Relaxed structures: C2/m MnPS3(001) on 4H SiC(0001)B

1 cell of MnPS3(001) on 4 of SiC(0001)B, with [100] along [11-20]; the film is strained by +2.0% and +2.0% in the plane and −2.2% along its normal. The learned potential PET-MAD placed the film on the substrate, for up to three pairs of terminations. DFT then relaxed up to 6 Å on each side of the interface, with the rest of the substrate held and the rest of the film rigid, and the same atoms of each slab alone.

The interface (40 C, 6 Mn, 6 P, 18 S and 40 Si atoms), relaxed in r2SCAN+rVV10:
110
Lattice="6.1479 0 0 3.074 5.3243 0 0 0 56" pbc="T T F"
Si 1.573 0.908 6.948
Si 4.57 0.908 6.949
Si 3.072 3.503 6.947
C 3.072 0.026 7.231
C 1.562 2.645 7.237
C 4.585 2.647 7.233
C 9.22 5.322 7.196
Si 4.617 2.666 9.116
Si 7.678 2.666 9.119
Si 6.146 5.317 9.116
Si 6.146 0 9.209
C 4.613 4.434 9.75
C 7.68 4.435 9.75
C 3.073 1.774 9.768
C 6.147 1.779 9.75
Si 3.074 1.775 11.655
Si 6.148 1.775 11.655
Si 4.611 4.437 11.655
Si 7.685 4.437 11.655
C 0 0 12.286
C 3.074 0 12.286
C 1.537 2.662 12.286
C 4.611 2.662 12.286
Si 0 0 14.171
Si 3.074 0 14.171
Si 1.537 2.662 14.171
Si 4.611 2.662 14.171
C 1.537 0.887 14.794
C 4.611 0.887 14.794
C 3.074 3.549 14.794
C 6.148 3.549 14.794
Si 1.537 0.887 16.686
Si 4.611 0.887 16.686
Si 3.074 3.549 16.686
Si 6.148 3.549 16.686
C 0 0 17.317
C 3.074 0 17.317
C 1.537 2.662 17.317
C 4.611 2.662 17.317
Si 0 0 19.203
Si 3.074 0 19.203
Si 1.537 2.662 19.203
Si 4.611 2.662 19.203
C 3.074 1.775 19.826
C 6.148 1.775 19.826
C 4.611 4.437 19.826
C 7.685 4.437 19.826
Si 3.074 1.775 21.718
Si 6.148 1.775 21.718
Si 4.611 4.437 21.718
Si 7.685 4.437 21.718
C 0 0 22.348
C 3.074 0 22.348
C 1.537 2.662 22.348
C 4.611 2.662 22.348
Si 0 0 24.234
Si 3.074 0 24.234
Si 1.537 2.662 24.234
Si 4.611 2.662 24.234
C 1.537 0.887 24.857
C 4.611 0.887 24.857
C 3.074 3.549 24.857
C 6.148 3.549 24.857
Si 4.61 0.887 26.732
Si 1.536 0.901 26.765
Si 3.062 3.542 26.765
Si 6.159 3.542 26.765
C 3.081 0.003 27.336
C 6.14 0.004 27.337
C 4.61 2.653 27.337
C 1.536 2.662 27.513
Si 4.61 2.746 29.203
Si 3.148 5.279 29.202
Si 6.073 5.279 29.202
Si 1.537 2.662 29.552
C 4.61 4.433 29.785
C 3.17 1.714 29.942
C 6.051 1.715 29.941
C 7.684 4.55 29.941
Si 4.613 0.889 30.828
S 4.675 4.618 33.13
S 4.588 1.018 33.192
S 1.604 2.754 33.154
P 2.527 1.016 33.641
Mn 5.729 2.86 34.78
Mn 2.665 4.526 34.781
P 2.633 1.023 35.839
S 0.647 1.028 36.327
S 3.639 2.732 36.333
S 6.71 4.641 36.335
S 2.597 1.023 39.567
S 5.748 2.753 39.559
S 2.674 4.618 39.559
P 0.597 1.023 40.067
Mn 3.674 2.803 41.14
Mn 6.748 4.568 41.14
P 0.602 1.023 42.213
S 4.75 1.023 42.714
S 1.599 2.753 42.722
S 4.673 4.618 42.722
S 6.718 1.023 45.92
S 3.721 2.753 45.912
S 6.795 4.618 45.912
P 4.718 1.023 46.421
Mn 1.646 2.803 47.494
Mn 4.72 4.568 47.494
P 4.723 1.023 48.567
S 2.723 1.023 49.067
S 5.72 2.753 49.075
S 8.794 4.618 49.075

The strained slab of C2/m MnPS3(001) alone (6 Mn, 6 P and 18 S atoms), relaxed in r2SCAN+rVV10:
30
Lattice="6.1479 0 0 3.074 5.3243 0 0 0 30.24" pbc="T T F"
S 6.22 0.186 7.16
S 3.034 1.896 7.162
S 6.22 3.605 7.159
P 7.208 1.895 7.665
Mn 4.131 0.116 8.756
Mn 4.131 3.675 8.756
P 7.21 1.896 9.853
S 5.228 1.895 10.342
S 2.047 0.183 10.354
S 8.195 3.609 10.355
S 4.181 0.166 13.539
S 7.177 1.896 13.546
S 4.181 3.626 13.539
P 5.177 1.896 14.047
Mn 2.106 0.116 15.12
Mn 8.254 3.675 15.12
P 5.183 1.896 16.193
S 6.179 0.166 16.701
S 3.182 1.896 16.694
S 6.179 3.626 16.701
S 2.153 0.166 19.892
S 5.15 1.896 19.9
S 2.153 3.626 19.892
P 3.15 1.896 20.4
Mn 0.079 0.116 21.473
Mn 6.227 3.675 21.473
P 3.155 1.896 22.546
S 1.155 1.896 23.047
S 4.152 0.166 23.055
S 4.152 3.626 23.055

The interface (40 C, 6 Mn, 6 P, 18 S and 40 Si atoms), relaxed in r2SCAN+rVV10:
110
Lattice="6.1479 0 0 3.074 5.3243 0 0 0 56" pbc="T T F"
Si 4.613 2.718 6.975
Si 3.12 5.3 6.976
Si 6.101 5.298 6.978
C 1.537 0.869 7.228
C 4.61 0.888 7.198
C 3.093 3.561 7.229
C 6.135 3.558 7.226
Si 1.537 0.919 9.09
Si 3.049 3.534 9.09
Si 6.177 3.534 9.089
Si 4.612 0.889 9.202
C 4.612 2.668 9.737
C 3.079 5.322 9.737
C 6.144 5.322 9.737
C 1.538 2.662 9.756
Si 0 0 11.637
Si 3.074 0 11.637
Si 1.537 2.662 11.637
Si 4.611 2.662 11.637
C 3.074 1.775 12.261
C 6.148 1.775 12.261
C 4.611 4.437 12.261
C 7.685 4.437 12.261
Si 3.074 1.775 14.152
Si 6.148 1.775 14.152
Si 4.611 4.437 14.152
Si 7.685 4.437 14.152
C 0 0 14.783
C 3.074 0 14.783
C 1.537 2.662 14.783
C 4.611 2.662 14.783
Si 0 0 16.669
Si 3.074 0 16.669
Si 1.537 2.662 16.669
Si 4.611 2.662 16.669
C 1.537 0.887 17.292
C 4.611 0.887 17.292
C 3.074 3.549 17.292
C 6.148 3.549 17.292
Si 1.537 0.887 19.184
Si 4.611 0.887 19.184
Si 3.074 3.549 19.184
Si 6.148 3.549 19.184
C 0 0 19.814
C 3.074 0 19.814
C 1.537 2.662 19.814
C 4.611 2.662 19.814
Si 0 0 21.7
Si 3.074 0 21.7
Si 1.537 2.662 21.7
Si 4.611 2.662 21.7
C 3.074 1.775 22.323
C 6.148 1.775 22.323
C 4.611 4.437 22.323
C 7.685 4.437 22.323
Si 3.074 1.775 24.215
Si 6.148 1.775 24.215
Si 4.611 4.437 24.215
Si 7.685 4.437 24.215
C 0 0 24.846
C 3.074 0 24.846
C 1.537 2.662 24.846
C 4.611 2.662 24.846
Si 3.073 5.323 26.714
Si 6.147 5.312 26.75
Si 4.62 2.667 26.75
Si 7.674 2.667 26.75
C 1.538 0.888 27.308
C 4.606 0.888 27.308
C 3.073 3.544 27.309
C 6.147 3.549 27.486
Si 1.456 0.839 29.177
Si 4.688 0.839 29.178
Si 3.072 3.638 29.178
Si 6.146 3.549 29.526
C 3.072 5.32 29.774
C 3.072 0.113 29.918
C 1.631 2.602 29.918
C 4.512 2.602 29.919
Si 3.073 1.776 30.801
S 6.192 0.169 33.105
S 6.195 3.63 33.129
S 3.032 1.893 33.168
P 7.118 1.891 33.616
Mn 4.182 0.077 34.755
Mn 4.17 3.734 34.753
P 7.223 1.898 35.814
S 2.078 0.192 36.308
S 5.237 1.903 36.299
S 8.228 3.607 36.308
S 4.189 0.167 39.531
S 7.186 1.897 39.539
S 4.189 3.627 39.531
P 5.185 1.897 40.039
Mn 2.114 0.117 41.112
Mn 8.262 3.676 41.112
P 5.191 1.897 42.185
S 6.187 0.167 42.694
S 3.19 1.897 42.686
S 6.187 3.627 42.694
S 2.161 0.167 45.884
S 5.158 1.897 45.892
S 2.161 3.627 45.884
P 3.158 1.897 46.393
Mn 0.087 0.117 47.466
Mn 6.235 3.676 47.466
P 3.163 1.897 48.539
S 4.16 0.167 49.047
S 1.163 1.897 49.039
S 4.16 3.627 49.047

The interface (40 C, 6 Mn, 6 P, 18 S and 40 Si atoms), relaxed in r2SCAN+rVV10:
110
Lattice="6.1479 0 0 3.074 5.3243 0 0 0 57.6" pbc="T T F"
C 7.685 4.431 7.222
Si 4.61 0.685 8.333
Si 2.901 3.646 8.333
Si 6.318 3.648 8.336
C 4.608 2.66 8.691
Si 1.534 0.886 8.91
C 0.013 0.008 9.171
C 3.054 0.009 9.172
C 1.534 2.643 9.173
Si 4.61 2.663 10.859
Si 7.682 2.668 11.046
Si 6.152 5.321 11.046
Si 9.212 5.32 11.046
C 3.091 1.785 11.597
C 6.128 1.784 11.596
C 4.608 4.417 11.597
C 7.682 4.436 11.634
Si 3.074 1.775 13.508
Si 6.148 1.775 13.508
Si 4.611 4.437 13.508
Si 7.685 4.437 13.508
C 0 0 14.139
C 3.074 0 14.139
C 1.537 2.662 14.139
C 4.611 2.662 14.139
Si 0 0 16.025
Si 3.074 0 16.025
Si 1.537 2.662 16.025
Si 4.611 2.662 16.025
C 1.537 0.887 16.648
C 4.611 0.887 16.648
C 3.074 3.549 16.648
C 6.148 3.549 16.648
Si 1.537 0.887 18.54
Si 4.611 0.887 18.54
Si 3.074 3.549 18.54
Si 6.148 3.549 18.54
C 0 0 19.17
C 3.074 0 19.17
C 1.537 2.662 19.17
C 4.611 2.662 19.17
Si 0 0 21.056
Si 3.074 0 21.056
Si 1.537 2.662 21.056
Si 4.611 2.662 21.056
C 3.074 1.775 21.679
C 6.148 1.775 21.679
C 4.611 4.437 21.679
C 7.685 4.437 21.679
Si 3.074 1.775 23.571
Si 6.148 1.775 23.571
Si 4.611 4.437 23.571
Si 7.685 4.437 23.571
C 0 0 24.202
C 3.074 0 24.202
C 1.537 2.662 24.202
C 4.611 2.662 24.202
Si 0 0 26.087
Si 3.074 0 26.087
Si 1.537 2.662 26.087
Si 4.611 2.662 26.087
C 1.537 0.887 26.717
C 4.611 0.887 26.701
C 3.072 3.55 26.704
C 6.149 3.549 26.702
Si 1.538 0.885 28.621
Si 4.613 0.894 28.596
Si 3.075 3.544 28.604
Si 6.141 3.541 28.598
C 4.604 2.663 29.215
C 7.684 2.674 29.237
C 6.162 5.314 29.221
C 9.209 5.312 29.226
Si 0.054 0.092 31.124
Si 1.477 2.553 31.139
Si 6.181 5.305 31.133
Si 4.643 2.635 31.156
C 3.084 1.774 31.581
C 4.611 4.423 31.572
C 6.119 1.773 31.724
S 1.801 1.432 34.603
S 4.947 3.165 34.597
S 8.035 5.044 34.562
P 5.952 1.439 35.038
Mn 2.869 3.209 36.196
Mn 5.941 4.979 36.195
P 5.945 1.43 37.239
S 3.97 1.426 37.757
S 6.925 3.137 37.772
S 3.849 5.046 37.77
S 5.866 1.327 41.018
S 2.869 3.058 41.01
S 5.943 4.922 41.01
P 3.866 1.327 41.518
Mn 6.943 3.107 42.591
Mn 3.869 4.872 42.591
P 3.871 1.327 43.664
S 1.871 1.327 44.165
S 4.868 3.058 44.173
S 7.942 4.922 44.173
S 3.839 1.327 47.371
S 6.99 3.058 47.363
S 3.916 4.922 47.363
P 1.839 1.327 47.872
Mn 4.915 3.107 48.945
Mn 7.989 4.872 48.945
P 1.844 1.327 50.018
S 5.992 1.327 50.518
S 2.841 3.058 50.526
S 5.915 4.922 50.526
